Relaxed structures from a DFT study of these cases:
- an In vacancy with added 2 H near the interface of amorphous HfO2 on amorphous In3GaZn2O8
- an In vacancy near the interface of amorphous HfO2 on amorphous In3GaZn2O8

They can include metastable forms and reference structures, such as a clean host or a free molecule. Learned potentials proposed many of the starting structures, and made any amorphous part.

A periodic cell (Ga10H2Hf40In29O160Zn20, net moment 1 μB), relaxed in r2SCAN:
261
Lattice="11 0 0 0 11 0 0 0 26.6804" pbc="T T T"
O 4.339 5.739 0.327
In 1.715 9.247 0.258
O 5.055 0.011 0.511
Ga 0.829 4.078 0.748
O 3.464 8.259 0.721
O 10.498 5.389 0.917
In 9.614 1.829 0.955
Zn 5.053 1.873 1.091
O 0.393 7.782 1.129
O 6.996 5.288 1.425
Zn 6.889 7.373 1.417
O 7.398 9.655 1.478
O 8.836 7.333 1.585
In 9.591 9.389 1.786
O 0.574 2.607 1.92
O 0.678 10.221 1.884
In 1.877 0.954 1.969
O 1.931 5.049 1.985
In 4.856 9.502 1.951
In 3.644 6.504 2.107
Zn 7.199 0.412 2.284
In 8.872 5.248 2.342
O 3.561 2.158 2.431
Ga 0.717 6.448 2.41
O 9.211 0.405 2.485
O 6.42 2.268 2.512
Zn 5.917 4.111 2.459
O 9.133 3.186 2.774
O 5.375 7.603 2.757
O 3.113 10.407 2.915
Zn 3.013 3.8 3.303
O 2.099 7.343 3.291
O 4.59 5.015 3.465
O 5.764 10.699 3.547
O 10.488 5.912 3.668
In 1.504 9.254 3.672
Zn 4.216 0.841 3.845
O 10.234 9.08 3.871
Zn 7.737 2.414 3.979
In 10.989 3.361 3.997
O 7.862 5.6 4.239
O 0.673 1.257 4.267
In 9.921 0.113 4.52
In 5.748 6.566 4.66
In 9.219 7.366 4.657
O 1.844 3.958 4.798
O 7.262 8.076 4.898
O 7.981 0.673 4.962
In 6.61 9.929 5.331
O 3.48 1.327 5.506
O 9.764 3.619 5.644
O 7.02 3.071 5.693
O 3.811 6.898 5.661
O 1.817 9.353 5.721
Ga 8.06 4.626 5.852
In 1.519 1.087 6.234
In 2.618 5.24 6.252
O 4.71 9.687 6.326
O 6.282 5.483 6.369
O 10.617 0.021 6.523
O 9.899 7.925 6.533
Ga 3.302 8.467 6.474
Ga 4.227 0.384 6.923
Zn 5.473 3.543 6.889
In 7.605 1.407 6.986
Zn 0.316 9.164 6.991
O 7.408 10.338 7.227
O 5.538 1.538 7.447
O 8.798 5.301 7.425
O 3.827 4.223 7.547
O 0.993 5.502 7.482
In 10.545 3.945 7.673
O 2.707 0.251 7.925
O 0.843 2.233 7.912
Ga 9.084 7.05 7.891
O 9.061 2.3 8.104
Zn 6.298 6.046 8.165
O 2.696 8.072 8.168
In 10.317 0.572 8.578
O 7.49 7.564 8.705
O 6.358 4.003 8.766
Zn 1.345 6.769 8.916
O 0.474 9.762 8.863
In 6.987 9.678 9.129
O 10.345 6.998 9.238
Zn 2.156 1.855 9.315
Zn 5.389 1.24 9.469
In 4.381 4.432 9.619
In 2.664 9.646 9.604
O 4.898 10.315 9.629
O 7.26 1.167 9.73
O 9.024 10.037 9.742
In 8.012 3.337 9.779
O 10.015 4.237 9.799
O 5.291 6.331 9.789
O 3.985 2.418 9.891
O 2.653 5.734 10.135
Ga 10.457 8.799 10.232
H 3.239 6.502 10.277
O 10.423 1.206 10.537
O 1.211 7.953 10.604
O 2.315 0.405 10.738
Ga 9.761 5.913 10.779
In 6.914 7.061 10.944
O 1.671 3.002 11.144
O 7.967 5.284 11.175
O 6.611 9.081 11.191
In 8.521 0.562 11.275
O 9.141 7.673 11.295
In 10.624 3.044 11.607
Ga 5.033 10.006 11.61
O 3.478 8.964 11.681
Zn 0.764 0.37 11.844
O 8.495 2.702 11.796
In 3.539 1.9 11.922
O 4.057 4.113 12.023
O 10.917 9.641 12.037
In 2.043 4.852 12.051
O 10.885 5.252 12.138
O 5.39 0.82 12.222
H 4.514 7.381 12.211
O 5.268 6.883 12.622
In 1.575 8.308 12.676
Zn 8.086 4.263 12.92
O 10.822 1.483 13.149
In 9.224 8.757 13.094
O 8.128 10.656 13.063
Ga 4.899 5.13 13.258
O 2.34 6.448 13.421
O 2.615 0.989 13.573
O 5.213 9.827 13.706
O 6.391 4.228 13.756
O 10.803 7.544 13.845
O 1.23 3.891 13.909
O 7.774 7.647 14.028
Zn 5.97 8.094 14.125
Hf 6.363 0.412 14.201
Zn 3.381 10.358 14.35
O 9.28 4.642 14.391
Hf 0.103 5.649 14.368
Zn 9.779 0.697 14.678
Hf 1.192 2.034 14.686
O 2.276 8.757 14.709
O 4.314 5.3 15.008
O 5.241 1.955 15.056
O 8.069 0.468 15.392
Hf 3.124 6.978 15.406
O 0.48 10.94 15.378
Zn 8.347 6.724 15.567
O 10.434 2.42 15.66
Hf 5.855 3.926 15.744
O 4.904 7.965 15.724
O 1.535 5.838 15.946
O 2.475 2.413 16.213
O 10.057 5.994 16.246
O 5.845 10.776 16.168
O 7.52 2.845 16.349
O 3.114 10.76 16.297
Hf 9.297 3.906 16.396
O 6.964 5.49 16.364
Hf 1.375 9.748 16.658
Hf 4.353 1.251 16.822
O 7.651 7.975 17.031
Hf 5.815 8.965 17.229
Hf 7.797 0.956 17.315
O 4.698 3.428 17.317
O 2.51 7.839 17.329
O 10.81 8.316 17.38
O 0.126 4.113 17.603
Hf 0.649 6.448 17.698
O 9.481 10.707 17.65
Hf 2.008 3.34 17.904
O 8.636 4.673 18.191
O 5.947 1.301 18.298
O 9.235 2.091 18.263
Hf 7.085 6.04 18.337
Hf 9.044 8.833 18.327
O 5.319 7.411 18.453
O 4.49 9.922 18.544
O 7.229 10.054 18.531
O 1.294 10.684 18.468
O 3.368 1.915 18.661
O 2.189 5.178 18.755
O 0.897 2.147 19.122
Hf 10.486 0.575 19.228
O 5.989 4.832 19.337
Hf 5.238 3.021 19.428
Hf 10.037 3.688 19.432
Hf 3.594 8.161 19.367
O 10.675 5.875 19.515
O 8.354 7.208 19.482
O 1.47 7.72 19.747
O 10.01 9.506 19.995
Hf 5.911 10.729 20.048
Hf 2.504 0.683 20.068
O 6.819 2.439 20.498
O 4.512 1.056 20.72
O 9.822 1.948 20.71
O 8.695 4.515 20.722
Hf 1.52 5.781 20.659
O 3.618 6.607 20.674
O 2.719 9.711 20.729
O 5.102 9.07 20.931
O 0.644 0.193 21.001
O 0.472 4 21.048
O 4.286 3.707 21.132
Hf 9.288 6.356 21.141
Hf 0.701 9.085 21.193
O 7.343 10.689 21.399
O 2.297 1.937 21.703
O 0.092 6.984 21.894
Hf 7.483 3.483 21.99
Hf 0.316 2.148 22.078
O 8.021 7.62 22.09
Hf 4.396 5.501 22.216
O 6.408 5.205 22.385
O 2.256 5.637 22.548
Hf 4.141 2.158 22.642
Hf 3.906 9.141 22.587
Hf 8.202 9.533 22.666
O 1.959 8.567 22.821
O 10.217 9.408 22.795
O 4.184 0.041 23.111
O 8.855 5.372 23.083
O 6.182 2.362 23.25
O 8.889 2.615 23.276
O 4.801 7.372 23.282
O 4.032 4.058 23.623
O 0.602 0.672 23.724
O 0.428 3.25 23.817
Hf 7.255 6.59 23.803
Hf 1.342 6.873 23.829
O 7.27 8.651 24.269
O 8.61 10.921 24.256
Hf 9.718 4.207 24.542
O 3.204 1.845 24.554
Hf 7.518 1.706 24.676
Hf 10.502 10.252 24.691
O 6.126 0.189 24.918
O 10.926 5.908 24.911
O 3.74 9.204 24.859
O 5.753 5.79 24.999
O 2.795 6.306 25.057
O 0.575 8.504 25.241
Hf 4.119 0.127 25.256
Hf 1.166 1.897 25.268
O 8.041 3.507 25.494
O 8.397 6.264 25.495
Hf 3.855 4.311 25.595
Hf 4.48 7.381 25.586
Hf 7.272 9.894 26.077
O 10.833 0.571 26.2
O 10.593 3.125 26.204
O 9.279 9.149 26.222
O 2.166 3.506 26.289
Zn 6.75 4.679 26.302
O 5.285 3.14 26.354
Hf 10.021 7.109 26.359
O 2.376 0.312 26.504
O 7.922 0.96 26.639
O 6.033 8.289 26.56

A periodic cell (Ga10H2Hf40In29O160Zn20, net moment 1 μB), relaxed in r2SCAN:
261
Lattice="11 0 0 0 11 0 0 0 26.6804" pbc="T T T"
O 4.34 5.74 0.329
In 1.717 9.253 0.257
O 5.058 0.013 0.503
Ga 0.831 4.088 0.744
O 3.464 8.259 0.718
O 10.501 5.399 0.916
In 9.614 1.842 0.953
Zn 5.058 1.876 1.076
O 0.39 7.794 1.129
O 6.996 5.297 1.424
Zn 6.892 7.385 1.416
O 7.4 9.662 1.473
O 8.839 7.34 1.581
In 9.59 9.396 1.787
O 0.563 2.62 1.911
In 4.858 9.504 1.944
O 0.675 10.234 1.876
In 1.869 0.971 1.962
O 1.931 5.052 1.99
In 3.646 6.505 2.112
Zn 7.206 0.424 2.279
In 8.87 5.262 2.342
O 3.555 2.177 2.4
Zn 5.909 4.114 2.442
Ga 0.72 6.456 2.403
O 9.214 0.413 2.477
O 6.41 2.272 2.514
O 5.377 7.606 2.75
O 9.123 3.2 2.775
O 3.115 10.421 2.892
Zn 3.014 3.799 3.316
O 2.099 7.353 3.283
O 4.592 5.016 3.46
O 5.768 10.709 3.53
O 10.498 5.913 3.667
In 1.506 9.268 3.652
Zn 4.23 0.863 3.798
O 10.238 9.095 3.873
Zn 7.723 2.444 3.985
In 10.974 3.406 3.991
O 0.663 1.296 4.247
O 7.882 5.611 4.247
In 9.926 0.136 4.512
In 5.775 6.567 4.651
In 9.229 7.375 4.666
O 1.843 3.944 4.814
O 7.274 8.099 4.851
O 7.985 0.694 4.951
In 6.625 9.942 5.311
O 3.472 1.386 5.44
O 3.831 6.908 5.617
O 7.032 3.097 5.706
O 9.782 3.649 5.664
O 1.826 9.359 5.69
Ga 8.072 4.652 5.88
In 1.511 1.22 6.206
In 2.618 5.271 6.238
O 4.707 9.728 6.283
O 6.316 5.526 6.375
Ga 3.32 8.477 6.412
O 10.647 0.068 6.511
O 9.895 7.949 6.54
Ga 4.231 0.44 6.831
Zn 5.492 3.59 6.933
Zn 0.32 9.185 6.938
In 7.603 1.424 6.977
O 7.421 10.348 7.204
O 5.537 1.549 7.431
O 3.822 4.261 7.534
O 8.827 5.322 7.456
O 0.991 5.587 7.451
In 10.569 3.997 7.691
O 2.718 0.359 7.858
O 0.842 2.278 7.937
Ga 9.135 7.068 7.929
O 9.044 2.318 8.118
O 2.723 8.107 8.11
Zn 6.274 6.101 8.168
In 10.31 0.597 8.562
O 7.536 7.591 8.72
O 6.317 4.029 8.809
O 0.481 9.778 8.823
Zn 1.49 6.722 9.002
In 7.024 9.709 9.113
O 10.425 7.024 9.268
Zn 5.359 1.271 9.438
Zn 2.146 1.958 9.367
In 2.625 9.795 9.355
In 4.291 4.554 9.625
O 7.23 1.077 9.706
O 9.067 10.035 9.728
O 4.855 10.301 9.669
In 7.993 3.367 9.77
O 10.024 4.236 9.811
O 5.271 6.418 9.791
O 3.982 2.466 9.9
O 2.43 5.473 10.104
Ga 10.491 8.798 10.209
O 10.442 1.194 10.53
O 1.393 8.024 10.59
O 2.382 0.32 10.762
Ga 9.785 5.905 10.785
In 6.938 7.057 10.907
H 3.619 8.137 10.997
O 1.661 2.885 11.213
O 7.984 5.28 11.187
O 6.684 9.097 11.175
In 8.526 0.555 11.257
O 9.169 7.664 11.296
In 10.606 3.026 11.622
Ga 5.133 10.028 11.593
Zn 0.791 0.36 11.828
O 8.474 2.686 11.765
O 3.72 8.678 11.8
In 3.574 1.894 11.934
In 2.038 4.818 12.032
O 10.941 9.603 12.007
O 4.051 4.089 12.058
O 5.425 0.824 12.228
O 10.874 5.228 12.162
H 4.642 7.32 12.308
O 5.404 6.801 12.676
In 1.485 8.235 12.724
Zn 8.089 4.248 12.919
O 10.818 1.452 13.145
In 9.213 8.762 13.079
O 8.15 10.672 13.067
Ga 4.937 5.074 13.275
O 2.3 6.406 13.446
O 2.633 0.961 13.574
O 5.207 9.819 13.668
O 6.409 4.143 13.779
O 1.226 3.858 13.912
O 10.768 7.515 13.863
O 7.799 7.706 14.096
Zn 5.982 8.091 14.15
Hf 6.365 0.407 14.22
O 9.284 4.604 14.396
Hf 0.111 5.608 14.373
Zn 3.392 10.349 14.387
Zn 9.77 0.673 14.669
Hf 1.187 2.001 14.679
O 2.291 8.74 14.667
O 4.328 5.286 15.016
O 5.239 1.935 15.073
O 8.062 0.455 15.409
Hf 3.122 6.951 15.4
O 0.47 10.9 15.371
Zn 8.372 6.721 15.587
O 10.439 2.389 15.671
O 4.891 7.96 15.725
Hf 5.86 3.911 15.767
O 1.545 5.803 15.957
O 2.469 2.382 16.214
O 10.067 5.967 16.247
O 5.821 10.742 16.153
O 3.099 10.734 16.314
O 7.52 2.83 16.371
Hf 9.305 3.878 16.4
O 6.969 5.481 16.363
Hf 1.357 9.73 16.677
Hf 4.341 1.229 16.829
O 7.646 7.954 17.055
Hf 5.813 8.945 17.235
Hf 7.802 0.947 17.331
O 4.68 3.411 17.323
O 2.49 7.831 17.311
O 10.797 8.297 17.388
O 0.128 4.097 17.61
Hf 0.65 6.43 17.698
O 9.484 10.696 17.662
Hf 2.011 3.327 17.899
O 8.641 4.665 18.192
O 5.943 1.286 18.296
O 9.237 2.082 18.274
Hf 7.094 6.026 18.339
Hf 9.04 8.824 18.341
O 5.307 7.396 18.454
O 4.49 9.912 18.544
O 7.227 10.047 18.531
O 1.285 10.67 18.476
O 3.363 1.898 18.664
O 2.19 5.166 18.758
O 0.9 2.136 19.128
Hf 10.484 0.569 19.238
O 5.988 4.817 19.328
Hf 5.234 3.009 19.429
Hf 10.041 3.683 19.438
Hf 3.597 8.155 19.376
O 10.678 5.869 19.519
O 8.352 7.197 19.492
O 1.476 7.715 19.748
O 10.006 9.496 20.008
Hf 5.907 10.722 20.048
Hf 2.501 0.679 20.077
O 6.82 2.43 20.494
O 4.512 1.052 20.721
O 9.822 1.944 20.718
O 8.696 4.512 20.723
Hf 1.524 5.774 20.66
O 3.62 6.599 20.676
O 2.718 9.708 20.734
O 5.098 9.061 20.928
O 0.642 0.187 21.009
O 4.289 3.703 21.134
O 0.472 3.996 21.053
Hf 9.291 6.352 21.148
Hf 0.702 9.079 21.197
O 7.34 10.682 21.395
O 2.297 1.935 21.706
O 0.096 6.984 21.896
Hf 7.481 3.478 21.984
Hf 0.315 2.145 22.083
O 8.025 7.622 22.091
Hf 4.399 5.499 22.22
O 6.411 5.205 22.382
Hf 4.142 2.158 22.644
O 2.257 5.634 22.55
Hf 3.906 9.139 22.591
Hf 8.207 9.535 22.666
O 1.961 8.565 22.825
O 10.221 9.407 22.801
O 4.184 0.04 23.109
O 8.857 5.378 23.084
O 6.182 2.363 23.247
O 8.889 2.618 23.273
O 4.805 7.371 23.281
O 4.034 4.058 23.624
O 0.604 0.674 23.726
O 0.431 3.253 23.815
Hf 7.254 6.595 23.801
Hf 1.344 6.871 23.831
O 7.269 8.656 24.266
O 8.611 10.927 24.255
Hf 9.721 4.208 24.539
O 3.207 1.847 24.554
Hf 7.518 1.711 24.676
Hf 10.503 10.256 24.694
O 6.127 0.194 24.914
O 10.925 5.911 24.911
O 3.741 9.204 24.856
O 5.752 5.792 24.998
O 2.797 6.306 25.057
O 0.576 8.506 25.241
Hf 4.119 0.127 25.253
Hf 1.167 1.901 25.268
O 8.044 3.513 25.491
O 8.394 6.274 25.495
Hf 3.86 4.313 25.596
Hf 4.48 7.382 25.589
Hf 7.271 9.9 26.075
O 10.831 0.581 26.199
O 10.595 3.135 26.199
O 9.279 9.155 26.219
O 5.296 3.144 26.345
O 2.168 3.51 26.287
Zn 6.759 4.69 26.299
Hf 10.021 7.116 26.357
O 2.374 0.315 26.497
O 7.919 0.969 26.639
O 6.034 8.294 26.557

A periodic cell (Ga10H2Hf40In29O160Zn20, charge +1, net moment 2 μB), relaxed in r2SCAN:
261
Lattice="11 0 0 0 11 0 0 0 26.6804" pbc="T T T"
O 4.338 5.745 0.33
In 1.711 9.254 0.269
O 5.062 0.005 0.513
Ga 0.826 4.08 0.746
O 3.462 8.263 0.726
O 10.497 5.392 0.916
In 9.62 1.829 0.957
Zn 5.049 1.869 1.083
O 0.387 7.789 1.133
O 6.998 5.291 1.422
Zn 6.893 7.379 1.416
O 7.404 9.654 1.479
O 8.839 7.336 1.597
In 9.6 9.384 1.796
O 0.566 2.61 1.916
O 0.686 10.218 1.908
In 1.871 0.956 1.983
O 1.929 5.045 1.987
In 4.853 9.501 1.959
In 3.645 6.504 2.112
Zn 7.204 0.414 2.269
In 8.871 5.249 2.34
O 3.558 2.159 2.423
Zn 5.908 4.106 2.431
Ga 0.718 6.45 2.405
O 9.217 0.402 2.482
O 6.411 2.263 2.512
O 9.128 3.187 2.79
O 5.379 7.602 2.757
O 3.117 10.409 2.934
Zn 3.011 3.799 3.301
O 2.101 7.334 3.295
O 4.591 5.008 3.455
O 5.774 10.703 3.543
O 10.499 5.903 3.669
In 1.525 9.244 3.699
Zn 4.233 0.855 3.827
O 10.251 9.081 3.893
Zn 7.721 2.406 3.975
In 10.98 3.395 3.992
O 7.884 5.602 4.242
O 0.674 1.287 4.269
In 9.939 0.123 4.509
In 5.764 6.55 4.647
In 9.225 7.364 4.662
O 1.846 3.935 4.808
O 7.266 8.067 4.902
O 7.998 0.664 4.959
In 6.625 9.925 5.316
O 3.485 1.348 5.486
O 7.054 3.06 5.704
O 9.804 3.672 5.677
O 3.836 6.891 5.65
O 1.839 9.276 5.758
Ga 8.083 4.623 5.851
In 1.528 1.186 6.229
In 2.607 5.261 6.224
O 6.287 5.446 6.34
O 4.729 9.702 6.326
O 10.657 0.042 6.518
Ga 3.351 8.446 6.494
O 9.88 7.926 6.551
Ga 4.237 0.405 6.888
Zn 5.478 3.562 6.885
In 7.626 1.398 6.977
Zn 0.301 9.166 6.956
O 7.433 10.327 7.216
O 5.554 1.548 7.432
O 3.799 4.2 7.5
O 8.764 5.305 7.472
O 0.991 5.579 7.469
In 10.564 3.975 7.701
O 2.723 0.281 7.909
O 0.853 2.253 7.947
Ga 9.133 7.046 7.938
O 9.061 2.311 8.114
Zn 6.457 5.993 8.137
O 2.912 8.011 8.245
In 10.337 0.576 8.56
O 7.529 7.536 8.783
O 0.514 9.735 8.842
O 6.285 4.096 8.87
Zn 1.459 6.69 9.036
In 7.032 9.669 9.11
O 10.409 6.998 9.275
Zn 5.389 1.251 9.429
Zn 2.166 1.849 9.356
H 4.479 7.121 9.389
In 2.678 9.689 9.499
In 4.224 4.473 9.572
O 5.175 6.482 9.636
O 7.26 1.152 9.714
O 9.07 10.03 9.717
O 4.92 10.306 9.658
In 7.982 3.344 9.774
O 10.008 4.235 9.809
O 3.989 2.414 9.884
O 2.451 5.465 10.105
Ga 10.487 8.78 10.213
O 10.457 1.189 10.523
O 1.321 7.975 10.617
O 2.398 0.323 10.776
Ga 9.761 5.896 10.798
In 6.914 7.086 11.034
In 8.536 0.553 11.245
O 1.692 2.889 11.226
O 7.947 5.28 11.181
O 6.705 9.144 11.193
O 9.156 7.658 11.305
In 10.633 3.035 11.596
Ga 5.156 10.092 11.608
O 3.599 8.941 11.749
Zn 0.79 0.352 11.796
O 8.51 2.683 11.771
In 3.608 1.931 11.931
H 4.022 8.062 11.865
O 4.092 4.117 12.023
In 2.068 4.826 12.045
O 10.922 9.613 12.021
O 5.465 0.874 12.234
O 10.87 5.212 12.166
O 5.405 6.838 12.546
In 1.452 8.242 12.726
Zn 8.089 4.21 12.923
O 10.849 1.466 13.133
In 9.203 8.753 13.085
O 8.236 10.716 13.093
Ga 5.015 5.176 13.19
O 2.252 6.415 13.457
O 2.697 0.964 13.576
O 5.266 9.854 13.686
O 6.408 4.129 13.766
O 1.25 3.837 13.925
O 10.737 7.487 13.87
Zn 5.891 8.017 14.034
O 7.759 7.746 14.095
Hf 6.365 0.457 14.239
O 9.336 4.454 14.406
Hf 0.115 5.578 14.384
Zn 3.442 10.302 14.371
Zn 9.724 0.623 14.529
Hf 1.267 1.944 14.622
O 2.242 8.767 14.665
O 4.355 5.345 14.958
O 5.2 1.964 15.073
O 0.442 0.023 15.408
O 8.063 0.496 15.412
Hf 3.101 6.966 15.38
O 10.336 2.465 15.554
Zn 8.364 6.822 15.594
Hf 5.811 3.939 15.735
O 4.86 8.002 15.685
O 1.531 5.808 15.964
O 2.419 2.379 16.222
O 10.018 5.986 16.227
O 5.824 10.798 16.172
O 7.065 5.434 16.346
O 3.09 10.749 16.286
O 7.446 2.836 16.399
Hf 9.173 3.963 16.489
Hf 1.352 9.755 16.679
Hf 4.321 1.253 16.841
O 7.608 7.972 17.061
Hf 5.774 8.975 17.205
Hf 7.771 0.963 17.328
O 4.625 3.444 17.302
O 2.448 7.867 17.285
O 10.765 8.329 17.377
O 0.094 4.102 17.575
Hf 0.637 6.47 17.698
O 9.453 10.723 17.677
Hf 1.998 3.361 17.892
O 9.273 2.142 18.171
O 5.915 1.31 18.306
O 8.613 4.715 18.264
Hf 7.053 6.078 18.331
O 5.278 7.415 18.423
Hf 9.01 8.85 18.356
O 4.464 9.932 18.527
O 7.197 10.062 18.523
O 1.281 10.692 18.464
O 3.347 1.926 18.668
O 2.163 5.2 18.745
O 0.892 2.164 19.117
Hf 10.484 0.592 19.223
O 5.954 4.85 19.299
Hf 5.217 3.038 19.429
Hf 10.056 3.706 19.449
Hf 3.587 8.178 19.395
O 10.669 5.884 19.511
O 8.322 7.216 19.496
O 1.467 7.736 19.739
O 9.999 9.512 20.002
Hf 5.882 10.729 20.044
Hf 2.492 0.708 20.089
O 6.813 2.47 20.481
O 4.498 1.065 20.725
O 9.804 1.958 20.677
Hf 1.514 5.795 20.663
O 3.607 6.607 20.674
O 2.698 9.733 20.737
O 8.717 4.513 20.754
O 5.064 9.059 20.907
O 0.622 0.208 20.999
O 0.474 4.002 21.049
O 4.279 3.715 21.136
Hf 9.275 6.366 21.154
Hf 0.688 9.096 21.202
O 7.312 10.682 21.393
O 2.278 1.945 21.721
O 0.086 6.995 21.886
Hf 7.47 3.492 21.991
Hf 0.289 2.15 22.089
O 8.011 7.633 22.095
Hf 4.388 5.509 22.229
O 6.403 5.218 22.377
O 2.246 5.646 22.552
Hf 3.892 9.146 22.6
Hf 4.134 2.165 22.652
Hf 8.193 9.545 22.669
O 1.95 8.573 22.824
O 10.211 9.414 22.796
O 4.183 0.045 23.113
O 8.849 5.393 23.096
O 6.18 2.364 23.246
O 8.9 2.618 23.257
O 4.796 7.382 23.279
O 4.027 4.061 23.627
O 0.59 0.68 23.725
O 0.433 3.257 23.815
Hf 7.246 6.604 23.81
Hf 1.337 6.878 23.841
O 7.263 8.665 24.269
O 8.61 10.932 24.255
Hf 9.722 4.207 24.535
O 3.204 1.845 24.56
Hf 7.518 1.709 24.674
Hf 10.498 10.253 24.698
O 6.124 0.2 24.922
O 10.916 5.913 24.912
O 3.734 9.208 24.858
O 5.741 5.794 24.994
O 2.79 6.311 25.061
O 0.574 8.507 25.245
Hf 4.118 0.128 25.262
Hf 1.167 1.898 25.271
O 8.035 3.517 25.472
O 8.38 6.285 25.508
Hf 3.854 4.317 25.602
Hf 4.475 7.387 25.596
Hf 7.269 9.899 26.083
O 10.839 0.568 26.206
O 10.588 3.125 26.198
O 9.276 9.154 26.223
O 2.162 3.511 26.286
Zn 6.757 4.692 26.295
O 5.285 3.149 26.361
Hf 10.013 7.114 26.361
O 2.378 0.315 26.512
O 7.922 0.971 26.641
O 6.032 8.291 26.56
